Relaxed surfaces of In3Mg2 (Cmmm)

Miller indices refer to the conventional cell with roughly a = 3.3 Å, b = 22.1 Å, c = 3.2 Å. A slab's termination, or an adsorbate's site, needn't be the most stable one. Unless it was free, the lattice is the bulk crystal's, which may come from another functional.

A (010) slab (3 In and 2 Mg atoms), relaxed in r2SCAN+rVV10:
5
Lattice="3.1724 0 0 0 3.304 0 0 0 22.8037" pbc="T T F"
In 1.586 0 7.074
Mg 0 1.652 9.256
In 1.586 0 11.402
Mg 0 1.652 13.548
In 1.586 0 15.73

A (150) slab (18 In and 12 Mg atoms), relaxed in r2SCAN+rVV10:
30
Lattice="3.1724 0 0 0 13.7869 0 0 0 27.7869" pbc="T T F"
In 1.586 1.662 7.114
Mg 0 4.357 7.221
In 1.586 7.026 7.242
Mg 0 9.717 7.296
In 1.586 12.406 7.345
In 1.586 3.586 9.81
Mg 0 6.286 9.89
In 1.586 8.957 9.931
In 1.586 0.526 9.983
Mg 0 11.649 9.982
In 1.586 5.548 12.467
Mg 0 8.233 12.553
In 1.586 10.91 12.606
Mg 0 13.617 12.567
In 1.586 2.501 12.663
In 1.586 7.466 15.124
Mg 0 1.735 15.234
Mg 0 10.137 15.22
In 1.586 12.844 15.181
In 1.586 4.42 15.32
In 1.586 9.441 17.803
Mg 0 12.105 17.805
In 1.586 1.01 17.856
Mg 0 3.681 17.897
In 1.586 6.382 17.977
In 1.586 11.348 20.442
Mg 0 0.25 20.491
In 1.586 2.941 20.545
Mg 0 5.61 20.565
In 1.586 8.305 20.673

A (041) slab (18 In and 12 Mg atoms), relaxed in r2SCAN+rVV10 with the first 10 atoms held:
30
Lattice="3.304 0 0 1.652 12.7322 0 0 0 29.3755" pbc="T T F"
In 3.304 9.287 12.671
Mg 1.652 6.677 13.001
In 3.304 4.037 13.312
Mg 1.652 1.397 13.624
In 1.652 11.519 13.954
In 3.304 7.706 15.421
Mg 1.652 5.096 15.751
In 3.304 2.456 16.063
Mg 3.304 12.548 16.375
In 1.652 9.938 16.705
In 3.304 12.408 7.32
Mg 1.652 9.811 7.514
In 3.304 7.239 7.699
Mg 1.652 4.668 8.03
In 3.304 2.102 8.304
In 3.304 10.843 10.018
Mg 1.652 8.231 10.248
In 3.304 5.659 10.549
Mg 1.652 3.052 10.843
In 3.304 0.458 11.102
In 3.304 6.035 18.273
Mg 1.652 3.441 18.533
In 3.304 0.834 18.826
Mg 3.304 10.994 19.127
In 1.652 8.382 19.357
In 3.304 4.391 21.072
Mg 1.652 1.825 21.345
In 1.652 11.986 21.676
Mg 3.304 9.414 21.862
In 1.652 6.817 22.056

A (170) slab (18 In and 12 Mg atoms), relaxed in r2SCAN+rVV10:
30
Lattice="3.1724 0 0 0 15.9868 0 0 0 27.3063" pbc="T T F"
In 1.586 11.356 7.263
Mg 0 8.711 7.624
In 1.586 6.086 7.965
Mg 0 3.481 8.381
In 1.586 0.813 8.688
In 1.586 13.783 9.188
Mg 0 11.1 9.927
In 1.586 8.421 10.329
Mg 0 5.796 10.704
In 1.586 3.132 11.035
In 1.586 0.131 11.673
Mg 0 13.486 11.971
In 1.586 10.804 12.606
Mg 0 8.145 13.002
In 1.586 5.479 13.35
In 1.586 2.434 13.956
Mg 0 15.755 14.304
In 1.586 13.095 14.7
Mg 0 10.414 15.335
In 1.586 7.782 15.634
In 1.586 4.781 16.272
Mg 0 2.117 16.602
In 1.586 15.479 16.978
Mg 0 12.799 17.379
In 1.586 10.116 18.118
In 1.586 7.1 18.618
Mg 0 4.432 18.925
In 1.586 1.827 19.341
Mg 0 15.189 19.683
In 1.586 12.544 20.043
